Relaxed structures from a DFT study of a Si dangling bond (backed by two Si and one Ge) near the interface of SiO2 on Si0.75Ge0.25(110) strained to Si

They can include metastable forms and reference structures, such as a clean host or a free molecule. Learned potentials proposed many of the starting structures, and made any amorphous part.

A reaction's end (Ge24H7O73Si128, net moment 1 μB), relaxed in HSE06:
232
Lattice="10.8886 0 0 0 11.5491 0 -0.1192 0.8476 31.2664" pbc="T T T"
Si 1.403 4.066 0.544
H 4.061 4.549 0.493
Si 3.129 5.736 0.576
Si 7.958 6.083 0.646
Si 1.482 0.269 0.657
Si 7.938 2.168 0.661
Si 1.537 7.806 0.738
Si 2.852 2.188 0.782
Si 2.749 9.833 0.756
Si 8.07 9.942 0.84
Si 6.629 0.227 0.869
Si 6.697 4.138 0.886
Si 6.721 8.045 0.885
Si 0.006 0.29 2.54
Si 9.485 2.181 2.484
Si 10.858 4.117 2.477
Si 9.465 6.021 2.492
Ge 0.019 7.916 2.604
Si 9.554 9.915 2.635
Si 4.022 6.106 2.747
Si 3.998 9.935 2.735
Si 5.337 0.289 2.793
Si 4.024 2.22 2.789
Ge 5.39 4.163 2.848
Ge 5.402 8.028 2.833
Si 8.153 2.187 4.485
Si 1.272 4.171 4.49
Si 8.184 6.043 4.518
Si 1.235 0.277 4.567
Si 6.773 0.293 4.627
Si 2.651 6.063 4.62
Si 1.286 7.952 4.647
Ge 8.183 9.905 4.611
Ge 2.603 2.212 4.655
Si 6.853 4.123 4.686
Si 6.823 7.949 4.707
Ge 2.638 9.909 4.664
Si 10.844 0.25 6.526
Ge 9.461 2.175 6.493
Ge 10.861 4.159 6.5
Si 4.074 6.045 6.513
Si 9.488 6.096 6.479
Si 5.449 0.26 6.57
Ge 4.068 2.213 6.599
Si 5.462 4.148 6.571
Si 5.422 7.976 6.591
Si 10.845 7.991 6.574
Si 4.075 9.903 6.585
Si 9.5 9.901 6.595
Ge 8.112 6.068 8.433
Ge 1.338 0.272 8.483
Si 6.78 0.273 8.497
Si 2.692 2.227 8.538
Si 8.114 2.196 8.476
Si 1.325 4.111 8.486
Si 6.764 4.107 8.505
Ge 2.706 6.055 8.479
Si 1.327 8.003 8.49
Si 6.738 8.013 8.538
Si 2.728 9.878 8.515
Si 8.132 9.906 8.506
Si 9.477 2.193 10.397
Si -0.023 4.089 10.413
Si 4.066 6.094 10.434
Ge 9.536 6.068 10.405
Si 0.007 8.028 10.439
Si 9.502 9.907 10.417
Ge 5.392 11.822 10.449
Si 10.841 11.826 10.442
Si 3.998 2.209 10.471
Ge 5.404 4.131 10.466
Si 5.419 7.993 10.487
Si 4.025 9.866 10.478
Si 8.121 2.199 12.32
Si 2.664 2.193 12.395
Si 1.307 4.107 12.354
Si 6.772 4.1 12.415
Ge 2.662 6.073 12.354
Ge 8.125 6.059 12.39
Si 1.295 8.03 12.411
Si 6.733 7.998 12.438
Si 2.697 9.907 12.421
Ge 8.15 9.906 12.388
Si 1.334 11.81 12.356
Si 6.764 11.843 12.403
Ge 9.512 2.225 14.248
Si 4.044 2.178 14.297
Si 5.411 4.078 14.325
Si 0 4.161 14.299
Ge 4.088 6.074 14.33
Si 9.522 6.07 14.312
Ge 0.005 11.786 14.341
Si 5.406 11.834 14.32
Si -0.04 7.988 14.354
Si 5.415 8.042 14.393
Si 4.021 9.927 14.387
Si 9.474 9.87 14.374
Si 1.447 4.106 16.155
Ge 8.067 6.061 16.2
Si 6.744 11.836 16.247
Si 2.768 2.175 16.252
Ge 8.192 2.203 16.265
Si 6.729 4.097 16.253
Si 2.714 6.042 16.262
Si 8.064 9.918 16.255
Si 1.347 11.856 16.321
Ge 1.289 7.979 16.363
Si 6.681 8.028 16.383
Si 2.696 9.928 16.367
Si 0.188 4.207 18.079
Si 9.505 5.942 18.061
Si 4.103 2.184 18.198
Si 9.663 2.339 18.171
Si 5.431 4.11 18.215
Si 4.027 5.993 18.194
Si 10.639 7.987 18.245
Si 9.397 9.989 18.16
Si -0.041 11.825 18.239
Si 5.435 11.799 18.198
Si 5.276 7.951 18.353
Si 3.987 9.979 18.365
H 3.182 2.179 19.371
O 8.627 2.751 19.383
O 8.596 5.495 19.366
O 1.042 4.355 19.497
O 6.406 11.726 19.524
O 6.378 4.1 19.568
O 3.102 5.989 19.552
O 8.527 10.148 19.553
O 0.85 11.603 19.602
O 3.113 10.285 19.74
O 6.096 7.683 19.776
Si 7.95 4.12 19.929
Si 1.909 5.364 20.43
Si 0.268 7.949 20.52
Si 7.409 10.875 20.455
Si 1.762 10.671 20.56
O 1.013 6.581 20.989
O 1.063 9.282 20.983
H 9.842 7.977 21.184
Si 6.127 8.184 21.307
O 6.658 9.711 21.286
O 8.222 4.106 21.494
O 8.039 11.922 21.508
O 2.504 4.574 21.692
O 1.952 11.494 21.924
O 4.656 8.204 21.994
O 7.013 7.203 22.261
O 3.044 2.152 22.554
O 4.941 3.985 22.602
Si 3.341 3.725 22.751
Si 8.702 4.582 22.938
Si 7.673 0.831 23.013
O 9.19 6.131 22.987
Si 2.063 1.011 23.129
O 6.578 2.006 23.06
O 9.94 3.696 23.437
Si 8.129 7.265 23.453
O 0.681 1.682 23.637
Si 6.064 3.418 23.634
Si 4.491 8.343 23.598
O 8.465 8.856 23.585
O 9.013 1.255 23.775
O 7.355 4.375 23.835
O 7.011 11.138 23.77
O 3.292 9.34 23.957
Si 10.183 2.277 24.176
O 4.112 6.894 24.227
O 5.893 8.87 24.228
O 2.924 4.073 24.285
Si 7.288 9.684 24.367
O 2.7 11.824 24.423
H 0.455 9.196 24.764
O 0.842 10.07 24.767
Si 2.43 10.31 24.923
O 7.879 6.874 25.028
O 5.319 3.29 25.076
Si 3.875 3.829 25.583
O 10.076 2.538 25.779
Si 3.615 6.739 25.763
O 2.012 6.981 25.866
O 7.731 9.89 25.906
O 10.305 7.171 26.18
O 9.066 4.904 26.344
O 4.005 5.271 26.32
Si 8.819 6.501 26.295
H 6.988 0.722 26.505
O 2.902 10.093 26.46
O 3.216 2.731 26.551
O 4.372 7.897 26.587
O 5.395 10.38 26.9
Si 6.919 10.873 26.921
Si 9.439 3.453 26.95
Si 0.83 7.034 26.963
Si 4.167 9.394 27.178
O 8.109 2.836 27.649
O 8.111 7.059 27.633
O 1.382 1.272 27.847
O 0.905 5.74 27.898
O 1.071 8.283 27.945
Si 2.638 2.276 27.977
O 10.472 3.578 28.187
O 7.525 10.706 28.413
O 9.887 11.93 28.564
O 3.76 1.493 28.84
O 2.144 3.601 28.774
Si 0.771 4.448 28.83
O 4.063 9.175 28.767
O 9.746 9.338 28.849
O 7.329 4.993 28.918
Si 7.434 3.4 29.012
Si 7.398 6.588 28.999
Si 0.55 12.068 29.005
O 5.922 2.865 29.116
O 5.906 7.215 29.102
Si 0.433 9.126 29.144
Si 8.955 10.722 29.125
O 1.15 10.575 29.208
Si 4.785 8.164 29.799
Si 4.796 2.067 29.937
O 8.299 2.98 30.33
O 8.292 6.988 30.305
O 0.639 1.271 30.438
O 0.468 4.848 30.369
O 3.581 7.334 30.475
O 0.608 8.422 30.591
O 8.815 10.9 30.714
O 5.527 0.914 30.799
O 3.959 3.018 30.936
O 5.551 9.055 30.899
H 3.571 10.727 30.884
H 5.67 4.988 30.979
